Relaxed structures: amorphous In69Sn21Ge10 oxide

A learned potential made each cell by melting and quenching, and DFT then relaxed it at 0 K.

A cell of the glass, with its volume free (Ge4In26O63Sn8), relaxed in r2SCAN+rVV10:
101
Lattice="10.9976 0 0 0 10.9976 0 0 0 10.9976" pbc="T T T"
O 9.162 2.101 0.017
O 1.153 8.261 0.029
O 10.503 10.645 0.287
In 4.772 4.448 0.453
O 3.026 5.901 0.605
O 4.084 8.134 0.615
In 7.223 1.844 0.742
O 3.208 3.166 0.892
O 9.482 8.357 1.046
Sn 10.736 1.484 1.23
In 1.49 4.377 1.179
O 4.23 10.744 1.371
O 7.642 10.987 1.598
O 8.804 6.001 1.744
O 6.689 8.166 1.651
In 0.44 9.267 1.736
O 1.373 0.413 2.048
Ge 3.146 7.113 1.991
In 3.377 1.442 2.092
O 5.533 1.813 2.331
O 7.781 3.201 2.302
O 0.014 3.323 2.252
In 5.885 9.963 2.447
O 5.284 4.638 2.527
O 2.129 8.409 2.677
Sn 8.341 7.683 2.818
O 1.992 5.689 2.889
In 9.377 4.379 3.003
O 10.004 1.025 3.069
Ge 6.202 3.234 3.074
O 4.295 7.209 3.371
O 10.11 8.91 3.419
O 2.543 2.059 3.87
O 7.426 9.191 3.868
In 8.626 10.826 3.957
O 10.334 5.946 4.09
O 4.725 10.281 4.12
In 0.803 0.806 4.171
O 7.435 6.3 4.173
In 5.339 5.684 4.431
Ge 1.056 5.801 4.389
In 3.307 8.774 4.517
O 6.263 3.594 4.761
O 9.137 3.566 5.018
O 7.227 0.961 5.066
O 1.717 10.09 5.057
In 10.973 8.84 5.328
O 1.5 7.193 5.401
O 1.247 4.374 5.457
O 3.867 4.4 5.45
O 10.045 10.77 5.543
Sn 2.799 2.705 5.715
O 0.844 1.896 6.027
In 8.415 5.992 5.974
In 5.516 10.974 5.958
Sn 7.524 2.684 6.107
O 4.815 6.735 6.219
O 3.624 0.933 6.425
O 9.459 7.826 6.359
Sn 10.629 3.525 6.458
O 4.06 9.141 6.554
O 7.312 4.443 7.029
O 10.074 5.336 7.071
O 6.548 9.475 7.132
In 2.409 10.323 7.206
O 6.146 1.725 7.35
O 9.132 2.29 7.335
In 3.591 5.342 7.288
Ge 5.433 8.061 7.28
In 10.092 0.503 7.443
O 0.737 8.98 7.427
O 7.04 6.994 7.532
In 0.343 6.868 7.577
O 3.077 3.184 7.727
In 8.392 8.541 8.02
O 0.373 3.396 8.339
O 2.169 6.295 8.396
O 0.901 0.394 8.466
Sn 4.946 2.565 8.645
O 4.897 4.579 8.781
In 6.868 5.344 8.876
O 9.213 10.251 8.896
O 4.858 7.668 8.959
In 1.828 2.135 9.124
O 10.229 7.622 9.198
O 2.736 9.561 9.232
O 3.724 1.269 9.522
In 0.379 9.537 9.542
O 8.653 5.114 9.837
In 10.098 3.672 9.929
In 2.805 7.496 9.96
O 7.867 7.878 10.052
O 5.994 2.849 10.415
O 6.196 9.871 10.383
In 4.195 10.415 10.383
O 6.093 5.859 10.812
Sn 5.974 7.839 10.801
O 0.819 2.548 10.865
Sn 9.519 6.653 10.875
In 8.416 9.892 10.949
O 0.054 5.312 10.965

A cell of the glass, with its volume free (Ge4In26O63Sn8), relaxed in r2SCAN+rVV10:
101
Lattice="11.0084 0 0 0 11.0084 0 0 0 11.0084" pbc="T T T"
In 5.641 0.961 0.101
O 3.993 2.318 0.089
O 10.779 5.163 0.105
In 7.009 8.827 0.076
O 2.599 5.492 0.442
In 2.075 1.549 0.562
O 4.895 9.881 0.638
O 10.691 0.183 0.698
O 0.049 7.829 0.795
O 5.464 4.589 0.96
In 9.514 3.973 1.119
O 8.901 2.1 1.331
O 8.378 5.869 1.345
In 2.081 7.313 1.436
O 0.73 2.687 1.722
Sn 6.414 6.173 1.73
O 6.198 1.776 1.872
O 4.286 7.243 1.952
O 6.602 8.25 2.052
In 4.623 3.044 2.154
Ge 4.788 8.992 2.212
In 10.008 6.772 2.308
O 3.174 1.129 2.41
Sn 10.404 1.153 2.402
O 2.927 9.268 2.518
O 10.222 4.741 2.989
O 8.853 10.996 2.981
O 3.29 4.213 3.11
In 1.284 3.954 3.419
O 1.748 6.42 3.354
O 5.298 10.178 3.422
Ge 2.566 10.801 3.356
O 0.772 10.97 3.42
In 6.988 1.001 3.514
O 5.989 5.457 3.556
In 3.896 6.075 3.756
O 10.469 8.035 3.821
O 10.678 2.279 4.08
O 5.259 2.559 4.379
In 9.221 9.595 4.443
O 8.045 2.768 4.512
O 7.719 8.077 4.636
O 2.206 2.587 4.936
Sn 9.737 3.871 4.972
O 4.532 7.598 5.028
In 5.959 9.151 5.12
O 2.678 10.785 5.131
In 0.535 6.872 5.23
O 7.36 10.896 5.217
In 6.577 4.299 5.252
O 0.457 4.793 5.308
O 8.479 5.414 5.32
In 0.708 0.993 5.426
Ge 3.842 2.924 5.396
O 4.337 4.631 5.75
O 10.11 10.63 6.025
Ge 8.141 7.086 6.072
In 8.313 1.402 6.336
O 2.139 7.111 6.494
O 9.845 7.527 6.514
O 10.117 2.503 6.611
O 5.056 10.198 6.63
O 6.555 6.305 6.697
In 4.302 6.481 6.754
O 4.138 2.002 6.919
O 7.206 3.136 6.97
Sn 3.326 0.061 7.061
O 1.552 0.952 7.335
O 7.609 8.542 7.287
In 9.544 9.483 7.821
O 8.172 0.272 8.069
O 2.767 9.431 8.141
In 6.38 10.429 8.186
In 0.001 1.867 8.409
Sn 1.916 7.544 8.428
O 3.851 6.879 8.685
Sn 7.582 3.741 8.825
O 0.791 5.893 8.818
In 6.883 6.95 8.772
In 4.52 2.749 8.902
O 5.823 4.773 8.867
O 8.501 5.545 8.891
O 0.114 8.415 8.887
O 4.521 0.36 9.046
O 3.156 4.252 9.058
O 10.435 10.977 9.161
O 5.641 8.864 9.301
O 9.256 2.791 9.519
O 6.446 2.235 9.593
In 10.035 6.695 9.832
O 8.566 8.206 9.83
Sn 3.769 9.59 9.924
O 1.09 2.611 9.971
Sn 1.465 4.543 10.118
In 4.438 5.527 10.327
In 9.002 0.917 10.478
O 2.428 8.153 10.477
In 0.499 9.651 10.593
O 2.267 10.748 10.661
O 7.324 10.809 10.73
O 6.127 6.846 10.786

A cell of the glass, with its volume free (Ge3In26O61Sn8), relaxed in r2SCAN+rVV10:
98
Lattice="10.892 0 0 0 10.892 0 0 0 10.892" pbc="T T T"
O 7.596 0.614 0.041
Sn 2.616 0.101 0.05
O 3.893 4.495 0.081
O 0.765 0.862 0.552
O 9.749 9.383 0.607
O 6.914 3.545 0.674
O 2.038 9.131 0.759
O 9.838 6.67 0.9
O 7.197 6.179 0.973
Sn 7.95 9.897 1.25
In 2.771 5.8 1.272
In 5.608 7.529 1.351
In 5.113 3.808 1.593
O 5.6 1.654 1.743
O 10.052 2.453 1.687
In 0.319 8.091 1.654
In 7.854 2.143 1.778
O 3.222 0.264 1.99
O 4.634 5.86 2.362
In 10.795 0.551 2.504
O 1.337 4.909 2.451
Sn 8.509 6.552 2.505
O 8.498 0.306 2.64
O 7.335 8.408 2.584
O 2.213 7.443 2.684
O 4.756 8.804 2.85
Sn 2.865 9.436 2.983
O 9.372 4.808 3.19
O 0.856 9.667 3.181
In 4.41 1.324 3.444
Sn 0.122 3.591 3.35
O 9.859 7.821 3.393
O 1.202 1.922 3.537
O 4.32 3.408 3.52
O 7.306 2.665 3.771
O 7.103 5.78 3.862
In 1.719 6.144 4.261
In 5.091 5.172 4.358
In 6.272 8.957 4.375
O 3.086 0.056 4.645
O 5.863 0.214 4.58
O 10.173 0.225 4.578
Sn 8.118 4.208 4.76
In 8.106 1.019 4.917
O 9.692 2.821 4.983
O 0.908 4.454 5.024
Sn 10.369 9.084 4.974
O 8.068 9.86 5.342
In 1.237 0.901 5.403
O 3.574 6.151 5.399
O 0.926 7.645 5.371
O 4.239 8.802 5.704
O 6.261 4.421 5.967
O 6.873 7.736 5.973
In 4.655 10.762 6.317
O 8.945 5.033 6.391
O 9.449 8.083 6.528
O 0.682 10.056 6.453
Ge 3.801 7.402 6.642
In 10.725 3.79 6.662
O 7.494 1.997 6.77
O 4.237 1.711 7.047
Ge 7.849 9.036 6.98
O 1.111 2.139 7.108
In 7.405 6.141 7.273
In 0.295 7.136 7.29
Sn 5.761 3.056 7.426
O 6.228 10.036 7.599
O 5.052 7.025 7.835
O 2.446 7.515 7.757
O 0.67 5.204 7.915
O 4.006 4.07 7.974
O 8.844 10.198 8.033
In 0.063 10.404 8.396
In 2.636 2.591 8.51
O 7.557 7.923 8.466
In 8.049 1.08 8.685
O 6.529 4.829 8.697
O 6.344 2.155 9.123
O 0.063 8.321 9.061
O 2.035 10.322 9.115
O 9.151 5.999 9.181
In 5.644 8.758 9.206
O 10.077 1.249 9.313
In 4.57 5.526 9.306
In 2.218 8.224 9.728
In 0.102 5.16 9.943
O 1.181 3.262 10.037
In 9.063 7.911 10.025
O 3.494 1.756 10.228
O 9.56 3.611 10.343
In 7.859 4.836 10.349
O 4.364 7.35 10.448
O 4.538 10.133 10.383
In 5.469 1.088 10.636
Ge 10.73 2.253 10.677
O 1.507 6.494 10.696
O 6.979 8.702 10.874

A cell of the glass, with its volume free (Ge4In26O63Sn8), relaxed in r2SCAN+rVV10:
101
Lattice="10.9295 0 0 0 10.9295 0 0 0 10.9295" pbc="T T T"
O 2.959 9.711 0.079
O 7.438 4.793 0.176
O 8.155 7.855 0.245
In 4.527 2.571 0.349
In 7.065 0.326 0.52
Sn 0.156 2.947 0.672
In 5.598 5.549 0.709
O 0.147 9.162 0.798
O 10.073 4.77 0.854
O 0.795 1.061 1.106
O 8.916 10.672 1.168
O 6.485 2.111 1.428
In 8.17 3.442 1.56
O 1.537 3.882 1.823
Sn 9.273 8.752 1.757
In 2.412 10.668 1.779
O 3.645 1.483 1.868
O 1.658 7.001 1.88
O 5.725 10.404 1.871
O 4.607 4.154 2.022
O 9.842 2.542 2.376
In 0.291 5.474 2.483
O 5.887 6.552 2.563
O 9.721 6.973 2.771
O 3.466 8.966 2.785
In 5.501 8.619 2.898
O 7.61 8.426 3.106
In 5.509 1.208 3.178
In 2.619 2.809 3.183
O 7.543 4.583 3.154
In 10.475 0.771 3.326
Ge 2.567 7.567 3.274
O 1.317 10.516 3.467
O 9.696 9.683 3.638
Sn 7.828 6.456 3.685
Sn 5.278 4.854 3.832
O 3.602 6.355 3.986
O 7.204 0.661 4.213
O 3.854 1.195 4.467
O 1.122 2.067 4.455
O 0.483 4.962 4.497
O 5.878 2.994 4.573
O 3.493 3.996 4.695
O 1.503 7.722 4.714
In 10.41 8.169 4.945
In 7.745 9.762 4.918
O 5.821 8.825 4.992
O 9.612 1.271 5.245
O 6.408 5.871 5.188
In 2.174 0.264 5.258
O 8.895 6.756 5.356
In 2.231 5.449 5.515
In 7.603 2.162 5.612
In 10.752 3.254 5.632
In 4.222 2.59 6.056
O 3.48 9.532 6.082
O 8.779 3.794 6.163
O 0.772 9.993 6.275
O 9.157 9.232 6.407
Ge 5.161 9.243 6.641
In 7.851 5.589 6.812
Sn 1.966 8.426 6.832
O 6.596 10.333 6.82
O 2.692 1.473 6.999
O 2.935 6.695 6.962
O 0.218 7.315 7.024
In 10.025 0.222 7.092
O 1.437 4.174 7.131
O 5.832 2.039 7.221
O 10.72 2.181 7.559
O 4.473 4.265 7.556
O 8.125 1.241 7.741
O 5.39 7.877 7.757
Sn 9.753 8.196 8.172
Ge 6.416 0.544 8.266
O 7.175 4.242 8.325
O 4.725 10.528 8.298
Sn 1.649 2.399 8.431
O 8.07 7.144 8.401
In 8.983 3.002 8.612
Ge 5.664 3.399 8.618
O 9.673 4.964 8.645
In 4.133 6.197 8.621
In 0.775 5.475 8.715
O 2.182 8.932 8.726
O 9.787 10.006 8.892
O 1.107 0.543 9.169
Sn 2.995 10.723 9.269
In 6.625 8.277 9.521
O 6.134 1.871 9.638
O 6.987 10.311 9.619
O 3.336 1.793 9.683
O 10.683 7.204 9.729
O 2.383 6.259 9.781
O 1.037 3.607 9.879
O 4.859 4.223 10.069
O 5.185 7.039 10.295
In 8.959 6.005 10.393
O 9.492 2.113 10.495
In 10.491 0.024 10.616
In 1.612 7.971 10.711

A cell of the glass, with its volume free (Ge4In26O63Sn8), relaxed in r2SCAN+rVV10:
101
Lattice="10.9331 0 0 0 10.9331 0 0 0 10.9331" pbc="T T T"
O 1.34 8.756 0.039
O 6.654 0.7 0.17
In 2.777 3.342 0.213
O 3.776 7.025 0.417
O 4.407 10.015 0.372
O 0.722 0.449 0.715
O 7.692 3.285 0.724
O 6.273 6.055 0.788
O 8.889 0.216 1.118
In 1.82 7.026 1.264
In 10.524 9.642 1.278
Ge 7.86 1.637 1.393
O 8.851 6.509 1.369
O 4.64 3.746 1.459
Sn 9.39 4.478 1.697
O 1.614 2.917 1.946
Ge 0.43 1.625 2.006
O 9.793 2.441 1.958
Sn 4.716 5.766 2.019
In 7.249 7.89 2.142
In 4.74 10.337 2.398
O 0.715 8.281 2.502
O 0.056 5.447 2.6
O 9.021 9.037 2.625
O 2.84 5.826 2.656
O 7.087 1.516 2.94
O 5.364 7.381 2.955
O 6.5 9.664 3.094
O 3.262 9.126 3.248
O 4.028 1.041 3.306
In 10.009 7.207 3.302
O 0.556 0.476 3.357
In 5.204 2.788 3.365
O 8.576 4.258 3.543
In 1.635 4.367 3.624
O 5.822 4.852 3.694
In 8.125 10.602 3.94
O 8.035 6.942 4.136
In 1.429 9.369 4.205
Ge 7.403 5.299 4.31
O 3.361 3.381 4.377
In 4.391 8.053 4.654
O 0.158 3.306 4.822
O 10.472 8.587 4.852
O 9.374 0.638 5.288
In 0.58 1.332 5.334
O 5.745 2.027 5.277
O 2.048 5.574 5.377
In 3.892 0.977 5.463
O 2.424 8.051 5.729
O 2.046 10.74 5.694
O 7.797 9.473 5.81
O 4.703 9.869 5.916
O 7.725 4.911 6.016
In 9.52 3.71 6.072
O 5.628 7.4 6.193
In 3.188 4.106 6.336
Sn 9.299 8.173 6.415
O 2.447 2.206 6.638
O 10.652 6.649 6.635
Ge 1.5 6.692 6.65
O 5.135 4.36 7.036
O 8.117 2.343 7.061
Sn 6.105 2.604 7.137
Sn 6.264 9.133 7.125
Sn 9.094 0.484 7.338
O 10.813 1.529 7.283
In 3.031 9.485 7.305
In 6.477 5.946 7.522
O 4.775 1.184 7.602
O 10.103 9.6 7.577
O 7.837 7.663 7.81
O 1.895 5.246 7.876
O 9.951 4.13 8.034
O 2.049 7.729 8.18
O 7.346 10.509 8.286
In 1.624 1.614 8.449
O 4.838 9.537 8.642
O 1.818 10.455 8.762
O 5.111 6.813 8.872
In 0.342 8.692 9.102
O 6.471 2.652 9.176
In 8.61 3.146 9.344
Sn 0.32 4.897 9.341
O 7.507 5.188 9.275
O 9.143 1.055 9.37
In 3.26 6.069 9.372
O 10.448 6.764 9.415
In 5.176 0.792 9.59
O 1.18 3.091 9.747
O 4.08 4.205 9.774
In 8.509 6.879 10.158
O 3.28 1.423 10.259
Sn 8.109 10.436 10.255
In 5.174 8.234 10.383
O 9.613 9.114 10.369
In 5.997 4.294 10.553
O 9.829 4.352 10.693
O 1.693 5.48 10.758
In 2.451 10.509 10.818
O 7.165 8.593 10.871

A cell of the glass, with its volume free (Ge4In26O63Sn8), relaxed in r2SCAN+rVV10:
101
Lattice="10.8677 0 0 0 10.8677 0 0 0 10.8677" pbc="T T T"
In 6.452 0.204 0.081
In 10.333 4.43 0.095
O 10.639 8.662 0.083
O 9.288 2.518 0.228
In 5.946 3.877 0.356
O 9.074 6.134 0.631
In 5.202 7.72 0.607
In 1.582 7.361 1.148
O 7.438 8.097 1.131
O 3.44 1.071 1.246
O 6.254 1.988 1.205
O 5.128 9.694 1.175
O 4.111 3.956 1.382
O 0.793 5.367 1.441
O 8.167 0.119 1.534
O 0.29 0.6 1.514
In 1.696 2.078 1.484
O 6.014 5.944 1.45
O 2.354 9.528 1.672
O 7.724 4.18 1.767
O 3.621 6.994 1.79
Ge 7.793 5.933 1.864
In 8.336 2.195 2.188
In 4.598 2.196 2.62
Sn 4.321 5.398 2.783
Sn 0.752 10.046 2.832
O 0.65 8.068 2.916
In 8.122 9.183 2.859
In 4.017 9.878 2.963
O 10.156 2.836 3.243
O 2.219 2.919 3.252
O 8.155 6.897 3.301
In 0.727 4.487 3.397
O 9.775 10.23 3.636
O 5.338 3.753 3.818
O 4.776 0.653 3.94
O 2.608 5.508 3.996
O 6.421 9.334 4.001
O 1.988 0.108 4.121
O 7.726 1.982 4.283
O 10.666 6.088 4.297
O 5.082 6.136 4.5
O 3.444 8.483 4.494
O 8.255 4.659 4.662
In 1.505 7.307 4.722
Ge 9.019 6.312 4.872
In 1.829 2.046 5.13
In 6.455 0.23 5.234
Sn 9.515 2.707 5.205
In 5.481 7.97 5.33
O 8.879 8.177 5.296
Sn 6.655 3.546 5.404
O 0.356 3.749 5.589
In 10.039 10.034 5.708
Sn 3.756 5.225 5.828
O 3.288 3.312 5.918
O 0.928 8.954 5.872
O 10.815 1.205 5.974
In 2.805 9.913 5.987
O 5.879 1.87 6.305
O 4.961 9.838 6.31
O 8.294 0.168 6.401
O 6.864 6.892 6.521
O 2.007 6.058 6.564
O 8.288 3.146 6.745
O 9.471 6.135 6.662
O 5.457 4.418 6.821
O 2.586 0.935 6.922
O 4.342 6.787 7.133
Sn 8.469 7.809 7.28
In 4.283 2.24 7.448
In 0.246 5.062 7.397
O 2.806 8.947 7.925
O 7.139 9.309 7.866
O 9.798 9.311 7.861
In 0.808 1.414 8.056
O 1.593 3.383 8.114
In 6.13 5.893 8.247
Ge 8.248 10.732 8.228
In 5.074 9.205 8.28
Sn 2.804 6.957 8.493
O 9.703 1.051 8.706
O 0.774 6.783 8.759
In 8.34 2.921 8.854
O 7.166 1.13 9.034
O 9.938 4.259 8.958
In 0.747 8.918 8.996
O 8.106 6.957 9.051
O 3.988 2.629 9.445
O 6.764 4.283 9.431
O 5.188 7.431 9.447
O 3.304 5.291 9.502
Ge 2.602 3.694 9.556
O 4.781 10.719 9.599
O 1.223 0.044 9.652
O 8.364 9.944 10.011
O 2.54 8.14 10.284
Sn 8.819 7.967 10.57
O 1.353 3.217 10.71
In 3.081 10.362 10.73
In 9.836 0.423 10.829
